Relaxed surfaces of Fe6AlGe (P4/mmm)

Miller indices refer to the conventional cell with roughly a = 3.6 Å, c = 7.3 Å. A slab's termination, or an adsorbate's site, needn't be the most stable one. Unless it was free, the lattice is the bulk crystal's, which may come from another functional.

A (001) slab (2 Al, 12 Fe and 2 Ge atoms, net moment 28.5 μB), relaxed in RPBE with the first 8 atoms held:
16
Lattice="3.6728 0 0 0 3.6728 0 0 0 27.062" pbc="T T F"
Ge 1.836 1.836 5.772
Fe 0 0 5.911
Fe 1.836 0 7.668
Fe 0 1.836 7.668
Fe 0 0 9.511
Al 1.836 1.836 9.511
Fe 1.836 0 11.361
Fe 0 1.836 11.361
Fe 0 0 13.215
Ge 1.836 1.836 13.211
Fe 1.836 0 15.058
Fe 0 1.836 15.058
Fe 0 0 16.906
Al 1.836 1.836 16.894
Fe 1.836 0 18.699
Fe 0 1.836 18.699

A (001) slab with O added as an adsorbate (8 Al, 48 Fe, 8 Ge and 1 O atoms, net moment 114.5 μB), relaxed in RPBE with the first 32 atoms held:
65
Lattice="7.3456 0 0 0 7.3456 0 0 0 27.062" pbc="T T F"
Ge 1.836 1.836 5.772
Ge 5.509 1.836 5.772
Ge 1.836 5.509 5.772
Ge 5.509 5.509 5.772
Fe 0 0 5.911
Fe 3.673 0 5.911
Fe 0 3.673 5.911
Fe 3.673 3.673 5.911
Fe 1.836 0 7.668
Fe 5.509 0 7.668
Fe 0 1.836 7.668
Fe 3.673 1.836 7.668
Fe 1.836 3.673 7.668
Fe 5.509 3.673 7.668
Fe 0 5.509 7.668
Fe 3.673 5.509 7.668
Fe 0 0 9.511
Fe 3.673 0 9.511
Al 1.836 1.836 9.511
Al 5.509 1.836 9.511
Fe 0 3.673 9.511
Fe 3.673 3.673 9.511
Al 1.836 5.509 9.511
Al 5.509 5.509 9.511
Fe 1.836 0 11.361
Fe 5.509 0 11.361
Fe 0 1.836 11.361
Fe 3.673 1.836 11.361
Fe 1.836 3.673 11.361
Fe 5.509 3.673 11.361
Fe 0 5.509 11.361
Fe 3.673 5.509 11.361
Fe 0 0 13.231
Fe 3.673 0 13.199
Ge 1.839 1.839 13.205
Ge 5.507 1.839 13.205
Fe 0 3.673 13.199
Fe 3.673 3.673 13.207
Ge 1.839 5.507 13.205
Ge 5.507 5.507 13.205
Fe 1.869 0 15.039
Fe 5.477 0 15.039
Fe 0 1.869 15.039
Fe 0 5.477 15.039
Fe 3.673 1.842 15.057
Fe 1.842 3.673 15.057
Fe 5.504 3.673 15.057
Fe 3.673 5.504 15.057
Fe 0 0 16.724
Fe 3.673 0 16.942
Al 1.821 1.821 16.91
Al 5.524 1.821 16.91
Fe 0 3.673 16.942
Fe 3.673 3.673 16.904
Al 1.821 5.524 16.91
Al 5.524 5.524 16.91
Fe 3.673 1.827 18.709
Fe 1.827 3.673 18.709
Fe 5.518 3.673 18.709
Fe 3.673 5.518 18.709
Fe 1.811 0 18.761
Fe 5.535 0 18.761
Fe 0 1.811 18.761
Fe 0 5.535 18.761
O 0 0 19.638

A (001) slab (8 Al, 48 Fe and 8 Ge atoms, net moment 114.1 μB), relaxed in RPBE with the first 32 atoms held:
64
Lattice="7.3456 0 0 0 7.3456 0 0 0 27.062" pbc="T T F"
Ge 1.836 1.836 5.772
Ge 5.509 1.836 5.772
Ge 1.836 5.509 5.772
Ge 5.509 5.509 5.772
Fe 0 0 5.911
Fe 3.673 0 5.911
Fe 0 3.673 5.911
Fe 3.673 3.673 5.911
Fe 1.836 0 7.668
Fe 5.509 0 7.668
Fe 0 1.836 7.668
Fe 3.673 1.836 7.668
Fe 1.836 3.673 7.668
Fe 5.509 3.673 7.668
Fe 0 5.509 7.668
Fe 3.673 5.509 7.668
Fe 0 0 9.511
Fe 3.673 0 9.511
Al 1.836 1.836 9.511
Al 5.509 1.836 9.511
Fe 0 3.673 9.511
Fe 3.673 3.673 9.511
Al 1.836 5.509 9.511
Al 5.509 5.509 9.511
Fe 1.836 0 11.361
Fe 5.509 0 11.361
Fe 0 1.836 11.361
Fe 3.673 1.836 11.361
Fe 1.836 3.673 11.361
Fe 5.509 3.673 11.361
Fe 0 5.509 11.361
Fe 3.673 5.509 11.361
Fe 0 0 13.211
Fe 3.673 0 13.212
Ge 1.836 1.836 13.204
Ge 5.51 1.836 13.204
Fe 0 3.673 13.212
Fe 3.673 3.673 13.211
Ge 1.836 5.51 13.204
Ge 5.51 5.51 13.204
Fe 3.673 1.837 15.049
Fe 1.837 3.673 15.049
Fe 5.509 3.673 15.049
Fe 3.673 5.509 15.049
Fe 1.836 0 15.05
Fe 5.509 0 15.05
Fe 0 1.836 15.05
Fe 0 5.509 15.05
Fe 0 0 16.893
Fe 3.673 0 16.894
Al 1.837 1.837 16.883
Al 5.509 1.837 16.883
Fe 0 3.673 16.894
Fe 3.673 3.673 16.893
Al 1.837 5.509 16.883
Al 5.509 5.509 16.883
Fe 1.836 0 18.689
Fe 5.51 0 18.689
Fe 0 1.836 18.689
Fe 3.673 1.837 18.688
Fe 1.837 3.673 18.688
Fe 5.508 3.673 18.688
Fe 0 5.51 18.689
Fe 3.673 5.508 18.688
